Relaxed structures from a DFT study of Sb on Y's site in YAl3N4 (Cm)

They can include metastable forms and reference structures, such as a clean host or a free molecule. Learned potentials proposed many of the starting structures, and made any amorphous part.

A periodic cell (Al27N36SbY8), relaxed in HSE06:
72
Lattice="0 -9.8123 0 9.1326 0 5.0285 -8.6343 -4.9061 5.0669" pbc="T T T"
Y 0.009 -3.207 0.007
N 0.107 -8.541 1.115
N 0.144 -4.963 1.274
N 0.203 -1.623 1.499
Al 1.83 -8.301 2.013
Al 1.835 -4.926 2.053
Al 1.912 -1.643 2.14
Al -1.332 -8.294 2.38
Al -1.324 -4.941 2.401
Al -1.334 -1.65 2.488
N -1.178 -6.626 3.329
N 4.694 -4.902 3.426
N -1.2 -3.321 3.433
N 4.74 -1.616 3.433
N -1.231 -9.845 3.477
N 4.678 -8.153 3.453
N 1.264 -8.213 3.868
N 1.292 -4.923 3.929
N -4.601 -13.048 3.981
N -4.629 -9.791 3.97
N -4.616 -6.509 3.991
N 1.336 -1.646 4.024
Al 0.406 -6.561 4.398
Al -5.522 -11.426 4.472
Al 0.397 -9.835 4.477
Al -5.513 -8.155 4.494
Al 6.289 -8.101 4.477
Al -5.485 -4.866 4.535
Al 6.322 -4.888 4.453
Al 0.418 -3.278 4.46
Al 6.35 -1.617 4.451
Y 3.161 -8.133 5.044
Y -2.646 -6.52 5.009
Y 3.207 -4.879 5.048
Y -2.679 -13.054 5.057
Y -8.614 -11.562 5.058
Y 3.27 -11.419 5.064
Y -2.719 -9.793 5.077
N -2.578 -11.43 6.417
N 3.352 -9.765 6.38
N -2.564 -8.13 6.382
N 3.314 -6.5 6.42
N -2.56 -4.892 6.384
N 3.364 -3.252 6.402
N -5.875 -11.494 6.493
N 0.1 -9.779 6.516
N -5.805 -8.188 6.536
N 6.01 -8.161 6.497
N 0.099 -6.511 6.482
N -5.752 -4.934 6.548
N 6.015 -4.899 6.497
N 0.106 -3.246 6.515
N 6.04 -1.617 6.494
Al 5.056 -9.786 7.127
Al -0.862 -8.142 7.146
Al 5.04 -6.522 7.136
Al -0.859 -4.866 7.115
Al 5.075 -3.263 7.136
Al -0.865 -11.413 7.152
Al 1.877 -13.012 7.496
Al -4.079 -11.449 7.507
Al 1.877 -9.774 7.506
Al -4.03 -8.162 7.513
Al -4.021 -4.89 7.519
Al 1.833 -6.506 7.563
N 1.991 -11.399 8.48
N 2.014 -8.162 8.502
N 2.02 -4.77 8.561
N -1.45 -14.59 9.009
N -1.41 -11.409 9.024
N -1.437 -8.17 9.01
Sb 0.442 -5.238 9.91

A periodic cell (Al27N36SbY8, charge +2), relaxed in DD-RSH-CAM:
72
Lattice="0 -9.8123 0 9.1326 0 5.0285 -8.6343 -4.9061 5.0669" pbc="T T T"
N 0.134 -8.329 1.231
N 0.136 -1.483 1.233
N 0.151 -4.906 1.318
Al 1.897 -8.205 2.068
Al 1.855 -4.905 2.078
Al 1.899 -1.604 2.07
Al -1.373 -8.208 2.439
Al -1.34 -4.908 2.42
Al -1.372 -1.606 2.438
N -1.217 -9.814 3.421
N -1.195 -6.569 3.384
N 4.711 -4.907 3.426
N -1.193 -3.245 3.383
N 4.747 -8.192 3.459
N 4.75 -1.624 3.458
N 1.294 -8.181 3.895
N 1.291 -4.904 3.938
N 1.296 -1.627 3.897
N -4.634 -9.808 3.963
N -4.641 -6.519 3.992
N -4.639 -3.287 3.991
Al 0.399 -9.811 4.439
Al 0.414 -6.544 4.415
Al 0.416 -3.264 4.415
Al -5.519 -11.444 4.478
Al -5.521 -8.175 4.479
Al 6.322 -8.116 4.497
Al 6.319 -4.904 4.452
Al 6.325 -1.691 4.496
Al -5.495 -4.903 4.559
Y 3.208 -8.158 5.042
Y -2.679 -6.532 5.044
Y 3.21 -4.906 5.041
Y -2.677 -3.282 5.043
Y 3.212 -1.652 5.043
Y -2.705 -9.814 5.052
N -2.57 -11.463 6.381
N 3.339 -9.811 6.359
N -2.569 -8.164 6.381
N 3.317 -6.519 6.423
N -2.521 -4.906 6.431
N 3.318 -3.292 6.422
N -5.84 -11.465 6.522
N 0.1 -9.811 6.492
N -5.839 -8.156 6.523
N 6.015 -8.171 6.493
N 0.116 -6.543 6.509
N -5.776 -4.904 6.548
N 6.008 -4.904 6.5
N 0.116 -3.266 6.511
N 6.015 -1.637 6.491
Al -0.868 -11.439 7.129
Al 5.033 -9.81 7.121
Al -0.868 -8.183 7.129
Al 5.037 -6.519 7.143
Al -0.802 -4.905 7.09
Al 5.038 -3.289 7.143
Al 1.84 -13.032 7.498
Al -4.029 -11.456 7.511
Al 1.872 -9.814 7.482
Al -4.028 -8.171 7.511
Al 1.839 -6.595 7.5
Al -4.011 -4.908 7.526
N 1.99 -11.435 8.491
N 1.988 -8.193 8.491
N 1.875 -4.906 8.659
N -1.405 -11.437 9.012
N -1.404 -8.183 9.012
N -1.264 -4.902 9.083
Y 0.514 -11.447 10.084
Y 0.514 -8.174 10.085
Sb 0.472 -4.908 10.078

A periodic cell (Al27N36SbY8, charge +1, net moment 1 μB), relaxed in DD-RSH-CAM:
72
Lattice="0 -9.8123 0 9.1326 0 5.0285 -8.6343 -4.9061 5.0669" pbc="T T T"
N 0.116 -8.455 1.158
N 0.144 -4.927 1.288
N 0.169 -1.556 1.403
Al 1.855 -8.262 2.034
Al 1.839 -4.917 2.063
Al 1.907 -1.627 2.111
Al -1.35 -8.259 2.405
Al -1.33 -4.925 2.408
Al -1.362 -1.631 2.474
N -1.183 -6.601 3.348
N 4.702 -4.909 3.426
N -1.197 -3.286 3.413
N 4.738 -1.623 3.446
N -1.23 -9.831 3.455
N 4.717 -8.178 3.454
N 1.276 -8.203 3.877
N 1.289 -4.917 3.931
N -4.636 -9.802 3.966
N -4.629 -6.517 3.989
N -4.622 -3.263 3.986
N 1.313 -1.642 3.964
Al 0.408 -6.557 4.4
Al 0.414 -3.276 4.442
Al -5.524 -11.438 4.472
Al 0.394 -9.826 4.459
Al -5.52 -8.166 4.484
Al 6.308 -8.116 4.487
Al -5.49 -4.887 4.543
Al 6.32 -4.899 4.451
Al 6.329 -1.656 4.47
Y 3.184 -8.151 5.037
Y -2.661 -6.531 5.02
Y 3.207 -4.894 5.042
Y -8.617 -11.51 5.06
Y 3.237 -11.445 5.057
Y -2.719 -9.807 5.067
Y -2.682 -3.265 5.052
N -2.576 -11.45 6.399
N 3.342 -9.789 6.369
N -2.571 -8.148 6.38
N 3.315 -6.514 6.414
N -2.544 -4.906 6.405
N 3.338 -3.276 6.413
N -5.866 -11.484 6.507
N 0.096 -9.797 6.506
N -5.824 -8.174 6.532
N 6.01 -8.17 6.496
N 0.106 -6.529 6.497
N -5.766 -4.925 6.548
N 6.009 -4.904 6.499
N 0.108 -3.26 6.516
N 6.023 -1.63 6.495
Al -0.871 -11.428 7.142
Al 5.039 -9.798 7.124
Al -0.87 -8.164 7.135
Al 5.036 -6.525 7.136
Al -0.836 -4.89 7.102
Al 5.052 -3.28 7.14
Al 1.856 -13.026 7.499
Al -4.053 -11.458 7.51
Al 1.873 -9.795 7.495
Al -4.031 -8.169 7.512
Al 1.84 -6.55 7.528
Al -4.019 -4.904 7.52
N 1.987 -11.418 8.485
N 2 -8.176 8.496
N 1.959 -4.831 8.598
N -1.369 -14.651 9.046
N -1.408 -11.425 9.02
N -1.424 -8.176 9.01
Sb 0.457 -5.102 9.996
Y 0.505 -8.135 10.087

A periodic cell (Al27N36SbY8), relaxed in DD-RSH-CAM:
72
Lattice="0 -9.8123 0 9.1326 0 5.0285 -8.6343 -4.9061 5.0669" pbc="T T T"
N 0.105 -8.533 1.113
N 0.141 -4.957 1.273
N 0.201 -1.615 1.492
Al 1.829 -8.3 2.011
Al 1.83 -4.924 2.052
Al 1.906 -1.642 2.138
Al -1.332 -8.292 2.381
Al -1.321 -4.939 2.402
Al -1.329 -1.648 2.49
N -1.178 -6.624 3.331
N 4.696 -4.903 3.428
N -1.197 -3.318 3.434
N 4.746 -1.616 3.435
N -1.227 -9.843 3.475
N 4.682 -8.154 3.453
N 1.266 -8.213 3.867
N 1.292 -4.922 3.928
N -4.602 -13.048 3.98
N -4.628 -9.791 3.969
N -4.619 -6.508 3.991
N 1.334 -1.645 4.021
Al 0.405 -6.56 4.393
Al 6.353 -1.619 4.449
Al -5.521 -11.426 4.469
Al 0.397 -9.833 4.474
Al -5.514 -8.157 4.491
Al 6.29 -8.102 4.475
Al -5.487 -4.865 4.533
Al 6.321 -4.889 4.451
Al 0.419 -3.278 4.457
Y 3.164 -8.134 5.044
Y -2.647 -6.521 5.011
Y 3.206 -4.882 5.049
Y -2.678 -13.057 5.056
Y -8.614 -11.554 5.055
Y 3.27 -11.422 5.061
Y -2.716 -9.794 5.074
Y -8.627 -8.106 5.067
N -2.578 -11.432 6.413
N 3.352 -9.769 6.377
N -2.566 -8.134 6.381
N 3.309 -6.502 6.422
N -2.559 -4.892 6.387
N 3.363 -3.253 6.401
N -5.875 -11.491 6.495
N 0.099 -9.781 6.518
N -5.806 -8.186 6.54
N 6.007 -8.162 6.5
N 0.096 -6.513 6.484
N 6.012 -4.9 6.502
N 0.107 -3.247 6.52
N 6.04 -1.618 6.497
N -5.755 -4.932 6.552
Al 5.052 -9.787 7.125
Al -0.866 -8.144 7.144
Al 5.034 -6.521 7.137
Al -0.86 -4.867 7.116
Al 5.071 -3.264 7.136
Al -0.869 -11.415 7.151
Al 1.882 -13.013 7.499
Al -4.073 -11.449 7.508
Al 1.881 -9.778 7.506
Al -4.026 -8.163 7.515
Al -4.019 -4.892 7.52
Al 1.831 -6.511 7.568
N 1.995 -11.402 8.481
N 2.018 -8.168 8.503
N 2.017 -4.771 8.568
N -1.442 -14.589 9.015
N -1.411 -11.41 9.023
N -1.439 -8.174 9.008
Sb 0.444 -5.231 9.913
